Relaxed surfaces of RhSbSe (P213)

Miller indices refer to the conventional cell with roughly a = 6.2 Å. A slab's termination, or an adsorbate's site, needn't be the most stable one. Unless it was free, the lattice is the bulk crystal's, which may come from another functional.

A (100) slab with CO added as an adsorbate (1 C, 1 O, 8 Rh, 8 Sb and 8 Se atoms), relaxed in r2SCAN+rVV10 with the first 12 atoms held:
26
Lattice="6.2 0 0 0 6.2 0 0 0 25.1682" pbc="T T F"
Sb 2.213 0.895 5.935
Se 0.725 3.949 5.993
Rh 6.162 6.163 6.772
Rh 2.959 3.124 6.912
Se 3.801 5.472 7.349
Sb 5.396 2.355 7.422
Se 2.333 2.285 9.041
Sb 0.76 5.385 9.028
Rh 3.12 6.194 9.742
Rh 0.005 3.033 9.81
Se 5.437 0.717 10.525
Sb 3.852 3.828 10.543
Sb 2.347 0.718 12.137
Se 0.758 3.803 12.138
Rh 3.073 3.091 12.914
Rh 6.187 6.118 12.855
Sb 5.422 2.268 13.611
Se 3.861 5.402 13.648
Se 2.37 2.328 15.257
Sb 0.719 5.367 15.254
Rh 6.195 2.972 15.883
Rh 3.14 6.137 15.969
Se 5.47 0.757 16.713
Sb 3.919 3.763 16.851
C 2.531 0.212 17.697
O 2.181 0.376 18.772

A (100) slab (8 Rh, 8 Sb and 8 Se atoms), relaxed in HSE06+D4 with the first 12 atoms held:
24
Lattice="6.2 0 0 0 6.2 0 0 0 25.1682" pbc="T T F"
Sb 2.213 0.895 5.935
Se 0.725 3.949 5.993
Rh 6.162 6.163 6.772
Rh 2.959 3.124 6.912
Se 3.801 5.472 7.349
Sb 5.396 2.355 7.422
Se 2.333 2.285 9.041
Sb 0.76 5.385 9.028
Rh 3.12 6.194 9.742
Rh 0.005 3.033 9.81
Se 5.437 0.717 10.525
Sb 3.852 3.828 10.543
Sb 2.339 0.72 12.094
Se 0.76 3.806 12.103
Rh 6.189 6.117 12.788
Rh 3.067 3.084 12.879
Se 3.866 5.376 13.546
Sb 5.432 2.269 13.557
Sb 0.81 5.451 15.142
Se 2.39 2.376 15.224
Rh 3.235 0.036 15.647
Rh 0.047 3.062 15.782
Se 5.466 0.853 16.506
Sb 3.994 3.998 16.58

A (100) slab with CO added as an adsorbate (1 C, 1 O, 8 Rh, 8 Sb and 8 Se atoms), relaxed in HSE06+D4 with the first 12 atoms held:
26
Lattice="6.2 0 0 0 6.2 0 0 0 25.1682" pbc="T T F"
Sb 2.213 0.895 5.935
Se 0.725 3.949 5.993
Rh 6.162 6.163 6.772
Rh 2.959 3.124 6.912
Se 3.801 5.472 7.349
Sb 5.396 2.355 7.422
Se 2.333 2.285 9.041
Sb 0.76 5.385 9.028
Rh 3.12 6.194 9.742
Rh 0.005 3.033 9.81
Se 5.437 0.717 10.525
Sb 3.852 3.828 10.543
Sb 2.34 0.713 12.103
Se 0.759 3.796 12.106
Rh 6.183 6.103 12.795
Rh 3.065 3.082 12.869
Sb 5.416 2.252 13.534
Se 3.865 5.391 13.562
Se 2.366 2.318 15.169
Sb 0.728 5.358 15.157
Rh 0.004 2.966 15.782
Rh 3.145 6.138 15.845
Se 5.458 0.753 16.565
Sb 3.928 3.767 16.709
C 2.538 0.212 17.574
O 2.193 0.38 18.641
